Relaxed structures from a DFT study of As on Ge's site at the extrinsic stacking fault on (111) in Ge (Fd-3m)

They can include metastable forms, forms that only their symmetry keeps from distorting, and reference structures, such as a clean host or a free molecule. Many lattices were held, and may come from another functional. Learned potentials proposed many of the starting structures, and made any amorphous part.

A periodic cell with the fault and a point defect at one site (1 As and 167 Ge atoms), relaxed in r2SCAN:
168
Lattice="12.0491 -6.9566 0 0 13.9131 0 0 0 22.9983" pbc="T T T"
Ge 6.026 -3.479 2.437
Ge 10.041 -3.48 2.437
Ge 0 -0.001 2.435
Ge 4.018 -0.004 2.434
Ge 8.035 -0.002 2.435
Ge 2.008 3.478 2.434
Ge 6.028 3.478 2.434
Ge 10.042 3.477 2.437
Ge 0.001 6.957 2.437
Ge 4.017 6.957 2.435
Ge 8.033 6.956 2.437
Ge 2.008 10.434 2.437
Ge 4.017 2.317 3.243
Ge 8.034 -4.639 3.256
Ge 2.008 -1.159 3.253
Ge 6.026 -1.159 3.254
Ge 10.042 -1.161 3.253
Ge 0.002 2.317 3.253
Ge 8.033 2.317 3.254
Ge 2.01 5.796 3.253
Ge 6.024 5.796 3.253
Ge 10.041 5.796 3.253
Ge 0.001 9.274 3.257
Ge 4.017 9.275 3.253
Ge 8.033 -4.639 5.715
Ge 12.046 -4.636 5.714
Ge 6.025 -1.165 5.714
Ge 10.039 -1.159 5.711
Ge 4.018 2.318 5.703
Ge 8.038 2.32 5.714
Ge 2.005 5.799 5.714
Ge 6.03 5.799 5.713
Ge 10.043 5.798 5.711
Ge 0.001 9.276 5.716
Ge 4.017 9.272 5.711
Ge 2.009 12.748 5.713
Ge 10.042 -5.799 6.535
Ge 8.034 -2.319 6.535
Ge 12.046 -2.317 6.532
Ge 2.013 1.161 6.519
Ge 6.022 1.161 6.521
Ge 10.042 1.158 6.535
Ge 4.017 4.632 6.519
Ge 8.036 4.638 6.533
Ge 2.009 8.116 6.535
Ge 6.024 8.116 6.535
Ge -0.001 11.595 6.535
Ge 4.017 11.59 6.533
Ge 10.047 -5.799 9.015
Ge 8.032 -2.315 9.015
Ge 12.039 -2.313 9.011
Ge 1.971 1.137 9.006
Ge 6.062 1.138 9.008
Ge 10.038 1.158 9.015
Ge 8.043 4.643 9.011
Ge 4.017 4.681 9.006
Ge 2.013 8.112 9.015
Ge 6.021 8.112 9.014
Ge 0.001 11.599 9.015
Ge 4.017 11.582 9.011
Ge 8.033 -4.639 9.841
Ge 10.035 -1.156 9.847
As 4.016 2.319 9.843
Ge 10.047 5.8 9.848
Ge 0.001 9.275 9.841
Ge 4.017 9.268 9.848
Ge 12.041 -4.619 9.856
Ge 6.014 -1.177 9.855
Ge 8.043 2.336 9.855
Ge 1.988 5.795 9.856
Ge 6.046 5.795 9.856
Ge 2.02 12.736 9.856
Ge 8.033 -4.638 12.294
Ge 12.039 -4.642 12.303
Ge 6.034 -1.166 12.303
Ge 10.044 -1.161 12.298
Ge 4.018 2.317 12.341
Ge 8.044 2.313 12.303
Ge 2.007 5.808 12.304
Ge 6.026 5.807 12.304
Ge 10.04 5.797 12.298
Ge 0.001 9.275 12.294
Ge 4.016 9.276 12.298
Ge 2 12.747 12.304
Ge 10.035 -3.477 13.122
Ge 4.017 -0.024 13.112
Ge 8.038 -0.003 13.123
Ge 12.045 0.004 13.122
Ge 1.989 3.489 13.111
Ge 6.045 3.489 13.112
Ge 10.047 3.48 13.121
Ge 4.017 6.961 13.123
Ge 8.038 6.96 13.122
Ge 12.045 6.954 13.123
Ge 2.008 10.429 13.122
Ge 6.025 10.428 13.122
Ge 6.025 -3.48 15.602
Ge 10.04 -3.479 15.602
Ge -0.001 -0.001 15.603
Ge 4.017 0.003 15.6
Ge 8.035 -0.001 15.602
Ge 2.012 3.476 15.599
Ge 6.022 3.476 15.6
Ge 10.042 3.478 15.602
Ge -0.001 6.957 15.603
Ge 4.017 6.957 15.603
Ge 8.034 6.956 15.602
Ge 2.009 10.434 15.602
Ge 8.033 -4.639 16.421
Ge 2.009 -1.16 16.417
Ge 6.026 -1.16 16.417
Ge 10.043 -1.161 16.421
Ge 0 2.319 16.416
Ge 4.017 2.318 16.423
Ge 8.034 2.318 16.416
Ge 2.008 5.797 16.416
Ge 6.025 5.797 16.417
Ge 10.04 5.796 16.421
Ge 0.001 9.276 16.422
Ge 4.017 9.276 16.421
Ge 8.033 -4.638 18.879
Ge 2.01 -1.16 18.877
Ge 6.024 -1.16 18.877
Ge 10.041 -1.16 18.879
Ge 0.001 2.319 18.876
Ge 4.017 2.318 18.882
Ge 8.032 2.319 18.876
Ge 2.008 5.795 18.876
Ge 6.026 5.795 18.877
Ge 10.042 5.797 18.879
Ge 0.001 9.275 18.88
Ge 4.017 9.274 18.879
Ge 10.042 -5.797 19.694
Ge 4.017 -2.32 19.695
Ge 8.033 -2.319 19.695
Ge 2.008 1.159 19.694
Ge 6.026 1.158 19.694
Ge 10.041 1.159 19.694
Ge 0 4.637 19.695
Ge 4.017 4.638 19.694
Ge 8.034 4.637 19.695
Ge 2.009 8.115 19.694
Ge 6.025 8.115 19.695
Ge 0.001 11.594 19.695
Ge 10.042 -5.798 22.155
Ge 4.017 -2.321 22.155
Ge 8.034 -2.32 22.155
Ge 2.009 1.158 22.154
Ge 6.026 1.158 22.154
Ge 10.042 1.159 22.155
Ge 0.001 4.637 22.155
Ge 4.017 4.637 22.154
Ge 8.034 4.637 22.155
Ge 2.009 8.115 22.155
Ge 6.025 8.115 22.155
Ge 0.001 11.593 22.155
Ge 6.026 -3.479 22.975
Ge 10.042 -3.479 22.974
Ge 0.001 -0.001 22.973
Ge 4.017 -0.001 22.972
Ge 8.034 -0.001 22.973
Ge 2.009 3.477 22.972
Ge 6.025 3.477 22.972
Ge 10.042 3.477 22.975
Ge 0.001 6.956 22.974
Ge 4.017 6.956 22.973
Ge 8.033 6.956 22.974
Ge 2.009 10.434 22.975

A periodic cell with the fault and a point defect at one site (1 As and 167 Ge atoms), relaxed in r2SCAN:
168
Lattice="12.0491 -6.9566 0 0 13.9131 0 0 0 22.9983" pbc="T T T"
Ge 10.043 -3.48 2.441
Ge 4.019 -0.002 2.437
Ge 8.036 -0.001 2.433
Ge 2.01 3.479 2.437
Ge 6.025 3.477 2.441
Ge 10.041 3.476 2.433
Ge 0 6.957 2.434
Ge 4.019 6.958 2.433
Ge 8.032 6.956 2.433
Ge 2.009 10.435 2.441
Ge 6.026 10.432 2.433
Ge 0 13.911 2.437
Ge 6.029 -1.162 3.249
Ge 2.009 5.8 3.249
Ge 10.039 5.795 3.248
Ge 2.009 -1.155 3.257
Ge 10.043 -1.159 3.254
Ge 0.006 2.315 3.258
Ge 4.013 2.315 3.257
Ge 8.034 2.317 3.254
Ge 6.025 5.798 3.254
Ge -0.001 9.275 3.254
Ge 4.019 9.275 3.254
Ge 8.033 9.274 3.254
Ge 12.032 -4.628 5.724
Ge 6.029 -1.162 5.706
Ge 10.037 -1.156 5.712
Ge 4.035 2.329 5.722
Ge 8.038 2.321 5.712
Ge 12.048 2.313 5.712
Ge 2.009 5.802 5.706
Ge 6.029 5.801 5.712
Ge 10.037 5.794 5.705
Ge 4.017 9.269 5.712
Ge 8.028 9.277 5.712
Ge 2.009 12.732 5.723
Ge 4.028 -2.324 6.531
Ge 8.034 -2.32 6.535
Ge 2.009 1.158 6.494
Ge 6.035 1.153 6.53
Ge 10.041 1.159 6.537
Ge 0.001 4.649 6.53
Ge 4.017 4.649 6.53
Ge 8.032 4.637 6.535
Ge 12.039 4.632 6.53
Ge 2.008 8.117 6.535
Ge 6.025 8.116 6.537
Ge 10.032 8.109 6.53
Ge 4.036 -2.319 9.008
Ge 8.037 -2.322 9.015
Ge 6.034 1.141 9.007
As 2.008 1.159 9.027
Ge 10.042 1.159 9.017
Ge 8.028 4.635 9.015
Ge 12.029 4.639 9.007
Ge 0.011 4.654 9.007
Ge 4.005 4.654 9.007
Ge 2.008 8.121 9.015
Ge 6.025 8.115 9.018
Ge 10.032 8.098 9.007
Ge 8.036 -4.637 9.846
Ge 10.041 -1.163 9.846
Ge 8.03 2.32 9.846
Ge 6.024 5.793 9.846
Ge 0.003 9.278 9.846
Ge 4.014 9.276 9.846
Ge 12.008 -4.614 9.858
Ge 6.033 -1.165 9.852
Ge 4.057 2.341 9.857
Ge 2.008 5.808 9.852
Ge 10.032 5.791 9.852
Ge 2.008 12.707 9.858
Ge 6.03 -1.163 12.302
Ge 10.043 -1.159 12.297
Ge 2.008 -1.149 12.314
Ge 0.01 2.313 12.315
Ge 4.006 2.312 12.314
Ge 8.032 2.316 12.297
Ge 12.046 2.32 12.297
Ge 2.008 5.803 12.302
Ge 6.022 5.798 12.297
Ge 10.035 5.794 12.302
Ge 4.019 9.277 12.297
Ge 8.033 9.273 12.297
Ge 6.026 -3.48 13.12
Ge 10.04 -3.478 13.113
Ge 4.025 -0.006 13.126
Ge 8.035 -0.001 13.12
Ge 2.008 3.488 13.127
Ge 6.025 3.479 13.112
Ge 10.039 3.477 13.12
Ge -0.001 6.959 13.12
Ge 4.017 6.959 13.121
Ge 8.03 6.956 13.12
Ge 12.041 6.951 13.126
Ge 2.008 10.433 13.113
Ge 6.025 -3.479 15.601
Ge 10.044 -3.481 15.598
Ge 0 -0.001 15.607
Ge 4.017 -0.001 15.607
Ge 8.034 -0.001 15.601
Ge 2.009 3.479 15.608
Ge 6.022 3.477 15.598
Ge 10.041 3.477 15.601
Ge 0 6.957 15.601
Ge 4.017 6.957 15.602
Ge 8.033 6.956 15.601
Ge 2.008 10.437 15.598
Ge 8.034 -4.638 16.417
Ge 2.009 -1.16 16.421
Ge 6.027 -1.161 16.42
Ge 10.041 -1.161 16.417
Ge 0 2.318 16.422
Ge 4.017 2.318 16.421
Ge 8.032 2.318 16.417
Ge 2.008 5.799 16.421
Ge 6.024 5.796 16.417
Ge 10.039 5.795 16.42
Ge 0.001 9.276 16.417
Ge 4.016 9.276 16.417
Ge 8.035 -4.638 18.876
Ge 2.009 -1.16 18.88
Ge 6.026 -1.16 18.88
Ge 10.042 -1.162 18.876
Ge 0.001 2.318 18.88
Ge 4.018 2.319 18.88
Ge 8.033 2.319 18.877
Ge 2.009 5.797 18.88
Ge 6.025 5.795 18.877
Ge 10.041 5.796 18.879
Ge 0.002 9.275 18.877
Ge 4.016 9.275 18.877
Ge 10.041 -5.798 19.695
Ge 4.017 -2.32 19.695
Ge 8.035 -2.32 19.695
Ge 2.009 1.159 19.695
Ge 6.026 1.159 19.695
Ge 10.042 1.158 19.691
Ge 0.001 4.637 19.696
Ge 4.017 4.637 19.696
Ge 8.032 4.636 19.695
Ge 2.009 8.116 19.696
Ge 6.025 8.115 19.691
Ge 0 11.593 19.696
Ge 10.042 -5.798 22.156
Ge 4.017 -2.32 22.156
Ge 8.036 -2.321 22.156
Ge 2.01 1.158 22.155
Ge 6.026 1.158 22.156
Ge 10.042 1.158 22.151
Ge 0.001 4.637 22.156
Ge 4.017 4.637 22.156
Ge 8.032 4.636 22.156
Ge 2.009 8.117 22.157
Ge 6.026 8.115 22.151
Ge 0.001 11.593 22.156
Ge 6.026 -3.48 22.972
Ge 10.044 -3.481 22.978
Ge 0.002 -0.001 22.974
Ge 4.017 -0.001 22.974
Ge 8.035 -0.001 22.972
Ge 2.009 3.476 22.974
Ge 6.024 3.476 22.977
Ge 10.041 3.476 22.972
Ge 0 6.956 22.973
Ge 4.018 6.957 22.972
Ge 8.032 6.956 22.972
Ge 2.009 10.436 22.977

A periodic cell with the fault and a point defect at one site (1 As and 167 Ge atoms), relaxed in r2SCAN:
168
Lattice="12.0491 -6.9566 0 0 13.9131 0 0 0 22.9983" pbc="T T T"
Ge 10.04 -3.478 2.441
Ge 4.026 -0.006 2.428
Ge 8.037 -0.001 2.433
Ge 2.009 3.487 2.427
Ge 6.027 3.479 2.441
Ge 10.04 3.475 2.433
Ge -0.001 6.958 2.433
Ge 4.018 6.959 2.433
Ge 8.031 6.956 2.433
Ge 12.042 6.951 2.428
Ge 2.009 10.432 2.441
Ge 6.027 10.432 2.433
Ge 2.009 -1.149 3.24
Ge 0.011 2.312 3.238
Ge 4.008 2.313 3.239
Ge 6.032 -1.164 3.251
Ge 10.044 -1.159 3.256
Ge 8.033 2.315 3.256
Ge 12.047 2.32 3.256
Ge 2.009 5.803 3.251
Ge 6.023 5.798 3.256
Ge 10.036 5.793 3.251
Ge 4.019 9.276 3.256
Ge 8.034 9.272 3.257
Ge 8.037 -4.637 5.714
Ge 12.011 -4.616 5.703
Ge 6.035 -1.165 5.707
Ge 10.042 -1.164 5.714
Ge 4.056 2.34 5.704
Ge 8.031 2.319 5.714
Ge 2.009 5.808 5.707
Ge 6.025 5.793 5.714
Ge 10.032 5.791 5.707
Ge 0.004 9.277 5.714
Ge 4.015 9.276 5.714
Ge 2.009 12.709 5.704
Ge 8.038 -2.322 6.546
As 2.009 1.159 6.536
Ge 10.043 1.159 6.542
Ge 8.029 4.634 6.545
Ge 2.009 8.121 6.545
Ge 6.026 8.115 6.542
Ge 4.038 -2.318 6.552
Ge 6.035 1.141 6.552
Ge 12.03 4.639 6.553
Ge 0.012 4.654 6.553
Ge 4.006 4.654 6.553
Ge 10.033 8.097 6.554
Ge 4.028 -2.325 9.029
Ge 8.034 -2.32 9.025
Ge 6.036 1.153 9.029
Ge 10.041 1.158 9.022
Ge 0.001 4.65 9.03
Ge 4.018 4.65 9.03
Ge 8.033 4.637 9.024
Ge 12.039 4.631 9.03
Ge 2.008 8.116 9.025
Ge 6.025 8.116 9.022
Ge 10.031 8.11 9.03
Ge 2.01 1.159 9.068
Ge 8.028 -4.636 9.848
Ge 12.031 -4.627 9.836
Ge 10.037 -1.157 9.848
Ge 4.037 2.33 9.837
Ge 8.039 2.321 9.847
Ge 6.03 5.801 9.847
Ge -0.001 9.269 9.847
Ge 4.017 9.269 9.847
Ge 2.009 12.73 9.837
Ge 6.029 -1.162 9.853
Ge 2.009 5.801 9.853
Ge 10.038 5.794 9.853
Ge 8.033 -4.639 12.3
Ge 2.008 -1.155 12.296
Ge 6.028 -1.161 12.303
Ge 10.042 -1.159 12.299
Ge 0.005 2.316 12.296
Ge 4.013 2.316 12.296
Ge 8.034 2.318 12.298
Ge 2.009 5.8 12.304
Ge 6.025 5.799 12.299
Ge 10.039 5.796 12.304
Ge -0.001 9.275 12.299
Ge 4.018 9.276 12.299
Ge 6.025 -3.479 13.12
Ge 10.043 -3.479 13.112
Ge 4.019 -0.001 13.116
Ge 8.034 0 13.119
Ge 2.009 3.48 13.117
Ge 6.024 3.478 13.112
Ge 10.041 3.477 13.119
Ge 0 6.957 13.12
Ge 4.018 6.958 13.119
Ge 8.032 6.957 13.12
Ge 2.008 10.435 13.112
Ge -0.001 13.912 13.116
Ge 6.025 -3.478 15.6
Ge 10.043 -3.479 15.595
Ge 0.001 0 15.598
Ge 4.016 0 15.599
Ge 8.033 0 15.6
Ge 2.008 3.478 15.599
Ge 6.023 3.477 15.595
Ge 10.041 3.479 15.599
Ge 0 6.957 15.6
Ge 4.016 6.957 15.6
Ge 8.032 6.957 15.6
Ge 2.008 10.437 15.595
Ge 8.034 -4.637 16.416
Ge 2.008 -1.159 16.416
Ge 6.025 -1.159 16.417
Ge 10.041 -1.16 16.416
Ge 0 2.319 16.416
Ge 4.016 2.319 16.416
Ge 8.032 2.319 16.415
Ge 2.008 5.797 16.417
Ge 6.024 5.796 16.415
Ge 10.041 5.797 16.417
Ge 0.001 9.276 16.415
Ge 4.015 9.276 16.416
Ge 8.033 -4.637 18.875
Ge 2.008 -1.16 18.875
Ge 6.025 -1.16 18.877
Ge 10.041 -1.16 18.875
Ge 0 2.319 18.876
Ge 4.017 2.319 18.875
Ge 8.032 2.319 18.874
Ge 2.008 5.797 18.876
Ge 6.025 5.796 18.874
Ge 10.041 5.797 18.876
Ge 0.001 9.275 18.874
Ge 4.016 9.275 18.874
Ge 10.041 -5.797 19.692
Ge 4.017 -2.32 19.692
Ge 8.034 -2.32 19.694
Ge 2.008 1.159 19.69
Ge 6.025 1.16 19.692
Ge 10.041 1.159 19.689
Ge 0 4.638 19.692
Ge 4.017 4.638 19.692
Ge 8.032 4.637 19.693
Ge 2.008 8.117 19.694
Ge 6.025 8.116 19.69
Ge 0 11.593 19.692
Ge 10.041 1.159 22.149
Ge 6.025 8.116 22.15
Ge 4.018 -2.321 22.152
Ge 8.035 -2.321 22.155
Ge 2.009 1.159 22.15
Ge 6.027 1.159 22.152
Ge 0 4.639 22.152
Ge 4.018 4.639 22.152
Ge 8.032 4.636 22.155
Ge 2.009 8.118 22.155
Ge 10.04 8.115 22.152
Ge -0.001 11.592 22.152
Ge 6.026 -3.48 22.972
Ge 10.045 -3.481 22.976
Ge 0 -0.001 22.966
Ge 4.018 -0.001 22.966
Ge 8.035 -0.001 22.971
Ge 2.009 3.478 22.965
Ge 6.022 3.476 22.975
Ge 10.04 3.476 22.971
Ge 0 6.958 22.972
Ge 4.017 6.958 22.971
Ge 8.032 6.956 22.972
Ge 2.009 10.438 22.975

A periodic cell with the fault and a point defect at one site (1 As and 167 Ge atoms), relaxed in r2SCAN:
168
Lattice="12.0491 -6.9566 0 0 13.9131 0 0 0 22.9983" pbc="T T T"
Ge 10.035 -3.476 2.432
Ge 4.016 -0.022 2.44
Ge 8.037 -0.002 2.43
Ge 12.045 0.005 2.433
Ge 1.989 3.49 2.44
Ge 6.044 3.49 2.44
Ge 10.047 3.481 2.432
Ge 4.016 6.962 2.43
Ge 8.038 6.961 2.432
Ge 12.045 6.955 2.43
Ge 2.007 10.429 2.432
Ge 6.026 10.429 2.432
Ge 12.039 -4.642 3.25
Ge 6.033 -1.165 3.249
Ge 4.016 2.319 3.21
Ge 8.043 2.315 3.249
Ge 2.007 5.808 3.25
Ge 6.026 5.808 3.249
Ge 2 12.748 3.249
Ge 8.033 -4.637 3.259
Ge 10.042 -1.16 3.255
Ge 10.04 5.797 3.255
Ge 0 9.276 3.259
Ge 4.016 9.277 3.255
Ge 8.033 -4.637 5.718
Ge 12.04 -4.619 5.705
Ge 6.014 -1.176 5.704
Ge 10.035 -1.156 5.712
As 4.017 2.319 5.717
Ge 8.042 2.337 5.704
Ge 1.988 5.796 5.704
Ge 6.045 5.796 5.704
Ge 10.047 5.801 5.712
Ge 0 9.276 5.718
Ge 4.016 9.268 5.712
Ge 2.02 12.737 5.705
Ge 10.046 -5.798 6.545
Ge 8.032 -2.314 6.544
Ge 12.039 -2.313 6.549
Ge 10.037 1.158 6.544
Ge 8.043 4.644 6.548
Ge 2.011 8.113 6.545
Ge 6.022 8.113 6.544
Ge 0.001 11.599 6.544
Ge 4.017 11.583 6.548
Ge 1.971 1.138 6.553
Ge 6.062 1.138 6.553
Ge 4.017 4.681 6.553
Ge 10.042 -5.798 9.024
Ge 8.034 -2.319 9.024
Ge 12.047 -2.317 9.028
Ge 2.013 1.162 9.039
Ge 6.022 1.162 9.039
Ge 10.042 1.159 9.024
Ge 4.017 4.633 9.039
Ge 8.037 4.639 9.027
Ge 2.009 8.116 9.024
Ge 6.025 8.116 9.024
Ge 0 11.594 9.024
Ge 4.017 11.59 9.027
Ge 8.033 -4.638 9.843
Ge 12.046 -4.635 9.845
Ge 6.025 -1.165 9.845
Ge 10.039 -1.158 9.847
Ge 8.038 2.322 9.845
Ge 2.004 5.799 9.846
Ge 6.03 5.799 9.845
Ge 10.044 5.799 9.847
Ge 0.001 9.275 9.843
Ge 4.017 9.273 9.847
Ge 2.009 12.748 9.845
Ge 4.017 2.319 9.855
Ge 8.034 -4.638 12.296
Ge 2.009 -1.159 12.299
Ge 6.026 -1.159 12.299
Ge 10.042 -1.16 12.299
Ge 0.002 2.318 12.299
Ge 4.017 2.318 12.308
Ge 8.033 2.318 12.299
Ge 2.01 5.796 12.299
Ge 6.025 5.796 12.299
Ge 10.041 5.796 12.299
Ge 0.001 9.275 12.296
Ge 4.017 9.276 12.299
Ge 6.026 -3.479 13.115
Ge 10.042 -3.479 13.116
Ge 0 -0.001 13.118
Ge 4.017 -0.003 13.118
Ge 8.034 -0.001 13.118
Ge 2.007 3.479 13.119
Ge 6.027 3.479 13.118
Ge 10.042 3.477 13.116
Ge 0.001 6.956 13.116
Ge 4.018 6.957 13.118
Ge 8.034 6.957 13.116
Ge 2.009 10.434 13.116
Ge 6.026 -3.478 15.597
Ge 10.042 -3.479 15.597
Ge 0.001 -0.001 15.599
Ge 4.017 -0.001 15.599
Ge 8.034 -0.001 15.599
Ge 2.009 3.478 15.6
Ge 6.025 3.478 15.599
Ge 10.041 3.477 15.597
Ge 0.001 6.956 15.597
Ge 4.017 6.956 15.599
Ge 8.033 6.956 15.597
Ge 2.009 10.435 15.597
Ge 8.034 -4.638 16.415
Ge 2.009 -1.16 16.416
Ge 6.026 -1.16 16.416
Ge 10.043 -1.161 16.416
Ge 0.001 2.318 16.417
Ge 4.017 2.318 16.417
Ge 8.034 2.318 16.416
Ge 2.009 5.797 16.417
Ge 6.025 5.797 16.416
Ge 10.04 5.796 16.416
Ge 0.001 9.275 16.415
Ge 4.017 9.276 16.416
Ge 8.033 -4.638 18.874
Ge 2.008 -1.16 18.875
Ge 6.025 -1.16 18.875
Ge 10.043 -1.16 18.876
Ge 0 2.319 18.875
Ge 4.017 2.319 18.875
Ge 8.033 2.319 18.875
Ge 2.008 5.797 18.875
Ge 6.025 5.797 18.875
Ge 10.04 5.796 18.875
Ge 0 9.275 18.873
Ge 4.017 9.277 18.876
Ge 10.041 -5.798 19.691
Ge 4.017 -2.317 19.695
Ge 8.034 -2.319 19.691
Ge 2.009 1.159 19.691
Ge 6.025 1.159 19.691
Ge 10.042 1.159 19.691
Ge 0.002 4.636 19.695
Ge 4.017 4.637 19.691
Ge 8.032 4.637 19.695
Ge 2.008 8.116 19.691
Ge 6.025 8.116 19.691
Ge 0 11.594 19.691
Ge 10.04 -5.797 22.15
Ge 4.017 -2.318 22.156
Ge 8.033 -2.319 22.15
Ge 2.006 1.159 22.152
Ge 6.027 1.159 22.152
Ge 10.042 1.16 22.15
Ge 0.001 4.638 22.157
Ge 4.016 4.64 22.152
Ge 8.033 4.638 22.156
Ge 2.008 8.117 22.15
Ge 6.026 8.117 22.15
Ge 0 11.594 22.15
Ge 6.026 -3.478 22.972
Ge 10.04 -3.479 22.972
Ge 4.016 0.006 22.972
Ge 8.035 -0.001 22.969
Ge 2.013 3.476 22.973
Ge 6.02 3.476 22.972
Ge 10.042 3.478 22.971
Ge 0.001 6.958 22.972
Ge 4.017 6.959 22.969
Ge 8.033 6.958 22.971
Ge 12.047 6.956 22.97
Ge 2.007 10.435 22.971

A periodic cell with the fault and a point defect at one site (1 As and 167 Ge atoms), relaxed in r2SCAN:
168
Lattice="12.0491 -6.9566 0 0 13.9131 0 0 0 22.9983" pbc="T T T"
Ge 6.019 -3.475 2.434
Ge 10.022 -3.479 2.425
As 0 0.001 2.44
Ge 4.027 0.017 2.426
Ge 8.034 -0.001 2.437
Ge 2.029 3.478 2.425
Ge 6.031 3.481 2.434
Ge 10.051 3.46 2.426
Ge 0.001 6.951 2.434
Ge 4.018 6.956 2.437
Ge 8.024 6.974 2.425
Ge 1.999 10.418 2.426
Ge 8.023 -4.632 3.267
Ge 2.047 -1.181 3.272
Ge 6.023 -1.161 3.263
Ge 10.045 -1.162 3.263
Ge 4.026 2.324 3.267
Ge 8.033 2.321 3.263
Ge 0.002 2.366 3.274
Ge 2.007 5.796 3.264
Ge 6.028 5.795 3.263
Ge 10.001 5.773 3.273
Ge 0.001 9.264 3.268
Ge 4.016 9.278 3.263
Ge 8.028 -4.635 5.723
Ge 1.999 -1.154 5.736
Ge 6.026 -1.156 5.721
Ge 10.04 -1.161 5.721
Ge 0.001 2.307 5.737
Ge 4.023 2.321 5.724
Ge 8.036 2.317 5.721
Ge 2.011 5.795 5.721
Ge 6.025 5.799 5.721
Ge 10.052 5.802 5.736
Ge 0.001 9.269 5.724
Ge 4.014 9.273 5.721
Ge 10.033 -5.793 6.55
Ge 4.019 -2.32 6.537
Ge 8.032 -2.318 6.545
Ge 2.018 1.164 6.55
Ge 6.028 1.16 6.545
Ge 10.041 1.157 6.545
Ge 0.001 4.639 6.537
Ge 4.019 4.638 6.545
Ge 8.032 4.637 6.537
Ge 2.009 8.113 6.546
Ge 6.023 8.116 6.545
Ge 0.001 11.584 6.55
Ge 10.042 -5.798 9.03
Ge 4.016 -2.319 9.022
Ge 8.034 -2.319 9.025
Ge 2.01 1.159 9.031
Ge 6.026 1.159 9.026
Ge 10.042 1.159 9.026
Ge 0.001 4.634 9.022
Ge 4.017 4.637 9.026
Ge 8.036 4.639 9.022
Ge 2.009 8.115 9.026
Ge 6.025 8.115 9.025
Ge 0.002 11.593 9.031
Ge 8.032 -4.637 9.844
Ge 2.011 -1.161 9.846
Ge 6.025 -1.16 9.843
Ge 10.043 -1.16 9.843
Ge 0.001 2.318 9.845
Ge 4.019 2.319 9.845
Ge 8.034 2.32 9.843
Ge 2.008 5.796 9.843
Ge 6.026 5.796 9.843
Ge 10.042 5.796 9.846
Ge 0.002 9.273 9.845
Ge 4.018 9.275 9.843
Ge 8.034 -4.638 12.297
Ge 2.01 -1.16 12.298
Ge 6.025 -1.161 12.296
Ge 10.043 -1.16 12.296
Ge 0.001 2.319 12.298
Ge 4.017 2.318 12.297
Ge 8.034 2.32 12.296
Ge 2.008 5.796 12.296
Ge 6.026 5.796 12.296
Ge 10.042 5.797 12.298
Ge 0.001 9.275 12.298
Ge 4.018 9.276 12.296
Ge 6.027 -3.479 13.115
Ge 10.042 -3.479 13.114
Ge 0.001 0 13.114
Ge 4.018 -0.001 13.115
Ge 8.034 0 13.112
Ge 2.009 3.478 13.115
Ge 6.025 3.477 13.115
Ge 10.042 3.478 13.115
Ge 0.001 6.957 13.115
Ge 4.017 6.956 13.112
Ge 8.033 6.956 13.114
Ge 2.01 10.434 13.115
Ge 6.026 -3.479 15.597
Ge 10.041 -3.478 15.595
Ge 0 0 15.595
Ge 4.017 0 15.596
Ge 8.033 0 15.594
Ge 2.009 3.478 15.596
Ge 6.024 3.477 15.597
Ge 10.042 3.478 15.596
Ge 0.001 6.958 15.597
Ge 4.017 6.957 15.593
Ge 8.033 6.957 15.595
Ge 2.009 10.435 15.596
Ge 8.035 -4.639 16.417
Ge 2.008 -1.159 16.413
Ge 6.026 -1.16 16.413
Ge 10.041 -1.159 16.413
Ge 0 2.319 16.413
Ge 4.015 2.318 16.417
Ge 8.033 2.318 16.413
Ge 2.009 5.797 16.413
Ge 6.024 5.797 16.413
Ge 10.041 5.797 16.413
Ge 0.001 9.277 16.417
Ge 4.017 9.275 16.413
Ge 8.034 -4.638 18.878
Ge 2.01 -1.161 18.873
Ge 6.026 -1.159 18.871
Ge 10.04 -1.158 18.871
Ge 0 2.321 18.872
Ge 4.016 2.318 18.878
Ge 8.033 2.318 18.871
Ge 2.009 5.798 18.871
Ge 6.024 5.797 18.871
Ge 10.04 5.796 18.873
Ge 0.001 9.276 18.878
Ge 4.017 9.274 18.872
Ge 10.047 -5.8 19.693
Ge 4.019 -2.32 19.688
Ge 8.034 -2.318 19.69
Ge 2.003 1.156 19.692
Ge 6.026 1.159 19.691
Ge 10.04 1.159 19.691
Ge 0 4.64 19.687
Ge 4.016 4.639 19.69
Ge 8.031 4.637 19.688
Ge 2.01 8.116 19.691
Ge 6.024 8.115 19.69
Ge 0 11.6 19.692
Ge 4.021 -2.321 22.147
Ge 8.028 -2.314 22.149
Ge 6.03 1.162 22.15
Ge 10.041 1.155 22.15
Ge 0 4.642 22.146
Ge 4.021 4.641 22.149
Ge 8.029 4.635 22.146
Ge 2.009 8.11 22.15
Ge 6.019 8.118 22.149
Ge 10.023 -5.786 22.159
Ge 2.028 1.169 22.158
Ge 0.001 11.572 22.158
Ge 0.001 0 22.931
Ge 6.026 -3.479 22.974
Ge 10.04 -3.467 22.967
Ge 4.027 -0.005 22.968
Ge 8.033 0 22.975
Ge 2.009 3.488 22.967
Ge 6.024 3.479 22.974
Ge 10.033 3.473 22.968
Ge 0 6.957 22.974
Ge 4.017 6.956 22.975
Ge 8.023 6.952 22.967
Ge 2.018 10.429 22.968
